Relaxed structures from a DFT study of an N dangling bond (backed by two Si) near the interface of Si3N4 on Si(001)

They can include metastable forms and reference structures, such as a clean host or a free molecule. Learned potentials proposed many of the starting structures, and made any amorphous part.

A reaction's end (H17N72Si163, net moment 1 μB), relaxed in HSE06:
252
Lattice="11.5491 0 0 0 11.5491 0 0.5542 0.4135 28.1478" pbc="T T T"
N 6.872 3.529 0.036
Si 6.564 8.939 0.034
N 11.416 5.007 0.113
N 6.551 10.626 0.12
H 0.099 5.98 0.267
N 4.048 3.938 0.465
N 4.156 0.216 0.57
Si 9.711 0.449 0.804
Si 9.928 4.548 0.983
Si 9.722 8.469 0.963
Si 2.493 3.46 1.143
Si 5.648 3.797 1.215
Si 2.55 11.518 1.234
Si 2.824 7.722 1.347
Si 5.643 11.405 1.408
Si 5.217 7.829 1.556
Si 9.966 2.361 2.22
Si 2.133 5.657 2.348
Si 9.776 6.386 2.373
Si 5.891 5.803 2.513
Si 9.636 10.2 2.485
Si 5.991 1.91 2.575
Si 2.172 9.639 2.583
Si 2.271 1.804 2.704
Si 5.719 9.675 2.933
Si 8.035 2.156 3.725
Si 0.189 6.051 3.701
Si 0.203 2.145 3.788
Si 7.88 6.048 3.773
Si 0.105 9.88 3.77
Si 3.971 5.769 3.889
Si 7.829 9.847 3.954
Si 4.148 1.928 4.057
Si 3.845 9.736 4.226
Si 0.183 4.106 5.111
Si 7.931 4.075 5.117
Si 0.171 7.923 5.142
Si 0.167 0.222 5.195
Si 7.896 0.268 5.228
Si 7.855 7.884 5.242
Si 4.049 3.925 5.303
Si 3.952 7.698 5.318
Si 4.007 0.123 5.499
Si 9.828 4.056 6.518
Si 9.811 0.178 6.603
Si 2.063 4.03 6.564
Si 6.022 4.03 6.561
Si 2.024 7.845 6.614
Si 5.932 7.837 6.6
Si 9.812 7.857 6.553
Si 2.013 0.202 6.691
Si 6.016 0.185 6.688
Si 9.812 2.149 7.918
Si 9.812 5.947 7.937
Si 5.978 2.147 7.982
Si 2.038 2.153 7.988
Si 2.054 5.931 7.96
Si 5.968 5.931 7.96
Si 2.067 9.766 7.976
Si 5.972 9.754 7.976
Si 9.806 9.766 7.952
Si 7.91 2.15 9.319
Si 4.008 2.154 9.296
Si 7.887 5.948 9.313
Si 11.711 5.932 9.338
Si 4.008 5.956 9.286
Si 7.885 9.737 9.341
Si 4.019 9.773 9.307
Si 11.685 2.15 9.351
Si 11.716 9.744 9.353
Si 4.016 0.184 10.595
Si 7.89 0.183 10.604
Si 11.714 0.175 10.626
Si 3.998 4.071 10.681
Si 7.88 4.066 10.716
Si 11.715 4.061 10.742
Si 4.014 7.845 10.7
Si 7.871 7.817 10.742
Si 11.725 7.816 10.748
Si 5.949 0.221 11.923
Si 2.102 0.204 11.956
Si 5.914 4.085 12.044
Si 9.797 11.671 11.968
Si 2.11 4.079 12.096
Si 9.797 4.074 12.091
Si 2.117 7.829 12.122
Si 5.917 7.827 12.102
Si 9.794 7.784 12.11
Si 5.881 2.126 13.312
Si 9.806 2.061 13.265
Si 2.07 9.855 13.328
Si 5.976 9.869 13.279
Si 2.143 2.102 13.352
Si 9.793 9.759 13.356
Si 2.138 5.929 13.602
Si 5.881 5.911 13.562
Si 9.801 5.917 13.595
Si 7.854 2.023 14.526
Si 11.725 2.026 14.593
Si 4.043 10.018 14.569
Si 7.861 9.739 14.682
Si 11.706 9.779 14.713
Si 4.024 2.19 14.788
Si 7.812 5.844 14.924
Si 11.76 5.926 14.989
Si 4.023 5.921 15.114
Si 7.85 11.725 15.922
Si 4.117 8.217 15.971
Si 11.642 11.728 16.017
Si 4.011 0.277 16.122
Si 7.865 3.737 16.081
Si 11.715 3.791 16.099
Si 7.776 7.866 16.149
Si 11.841 7.981 16.247
Si 3.992 3.803 16.568
H 9.62 9.808 17.124
Si 9.686 0.675 17.282
Si 9.795 3.144 17.285
Si 9.747 8.318 17.308
Si 2.358 8.684 17.398
Si 6.027 11.698 17.381
Si 1.99 11.789 17.396
Si 5.906 8.528 17.459
Si 6.165 3.211 17.645
Si 1.807 3.308 17.732
N 6.095 10.129 18.155
N 2.108 10.249 18.247
N 6.266 1.548 18.452
N 1.629 1.643 18.475
N 2.768 7.436 18.548
N 5.649 7.376 18.734
H 6.372 6.668 18.799
N 9.803 3.978 18.877
N 6.647 4.319 18.949
N 1.337 4.523 18.942
H 11.584 7.191 18.887
H 6.817 10.095 18.881
N 4.019 5.101 19.433
Si 4.176 6.837 19.409
N 11.15 9.889 19.439
Si 9.946 11.148 19.398
Si 1.353 7.339 19.538
Si 9.843 8.713 19.618
Si 8.224 4.048 19.674
Si 11.332 4.24 19.756
Si 1.27 10.154 19.788
Si 0.795 1.368 20.043
N 8.772 10.07 20.126
N 10.687 0.866 20.217
Si 6.393 1.688 20.206
Si 5.366 4.298 20.192
Si 2.472 4.903 20.26
H 10.068 1.642 20.418
N 1.63 8.732 20.548
N 7.807 2.608 20.626
N 5.097 2.703 20.711
N 0.51 2.923 20.657
N 1.745 6.339 20.816
N 1.613 11.543 20.802
N 9.315 7.758 20.988
H 6.154 8.728 21.002
N 8.394 5.038 21.083
N 4.159 7.169 21.183
N 10.95 5.061 21.263
N 5.928 0.534 21.477
Si 2.587 7.732 21.52
H 6.522 5.785 21.597
Si 8.371 9.213 21.602
N 5.783 5.1 21.664
Si 9.598 6.144 21.68
N 6.647 9.222 21.743
N 3.094 4.386 21.808
Si 11.248 3.486 22.039
Si 8.299 3.583 21.996
N 4.023 10.452 22.002
Si 4.864 1.783 22.161
Si 4.287 5.706 22.206
Si 2.652 11.497 22.237
Si 5.726 10.561 22.321
N 3.152 1.598 22.359
N 9.785 2.769 22.372
H 11.603 8.73 22.46
Si 2.5 3.128 22.83
H 11.02 11.577 22.809
N 11.321 7.961 23.053
N 2.424 8.101 23.107
N 0.821 3.066 23.217
N 8.986 9.538 23.23
N 9.289 6.417 23.414
N 8.006 3.806 23.707
N 5.437 2.005 23.815
Si 9.83 8.082 23.824
N 2.079 10.843 23.798
N 10.885 11.54 23.817
N 8.232 0.95 23.863
Si 9.121 2.415 23.901
N 4.226 5.949 23.914
Si 1.124 7.437 23.931
N 6.131 10.803 24.021
N 1.381 5.798 24.103
H 4.437 7.944 24.225
Si 9.228 11.079 24.182
Si 2.666 9.266 24.317
N 3.085 3.526 24.372
Si 6.603 0.876 24.456
H 0.617 5.285 24.53
Si 8.4 5.324 24.478
N 4.316 8.856 24.654
Si 11.998 2.757 24.84
Si 2.842 5.2 24.751
Si 0.791 11.55 24.773
N 7.049 6.288 24.893
Si 5.498 5.635 25.015
N 10.292 2.528 25.067
Si 4.467 2.783 25.064
N 1.417 8.445 25.323
Si 5.588 9.768 25.29
N 1.297 1.49 25.532
N 10.107 8.399 25.549
N 5.234 4.133 25.782
N 11.957 4.092 25.907
N 8.809 10.832 25.857
N 9.124 4.891 26.013
N 11.891 10.72 26.145
N 6.583 1.01 26.196
N 3.93 1.719 26.311
Si 10.316 3.731 26.251
N 6.991 8.828 26.287
Si 11.667 9.044 26.254
Si 6.776 7.062 26.446
Si 8.828 9.221 26.353
N 2.823 5.333 26.492
N 4.767 10.57 26.519
N 5.198 6.51 26.563
Si 2.314 1.712 26.939
Si 5.045 0.625 27
H 4.045 10.032 26.977
Si 8.004 11.929 27.038
Si 4.449 5.053 27.069
Si 1.429 4.568 27.166
H 10.255 3.243 27.631
Si 8.59 5.081 27.682
N 7.791 6.578 27.699
Si 11.998 11.076 27.824
N 9.035 1.315 27.91
N 2.075 3.176 27.938
N 11.604 9.253 28.02
N 2.036 11.882 27.996
H 7.764 2.975 28.128
H 8.388 7.31 28.07
H 2.998 8.32 28.066
N 8.847 8.993 28.061
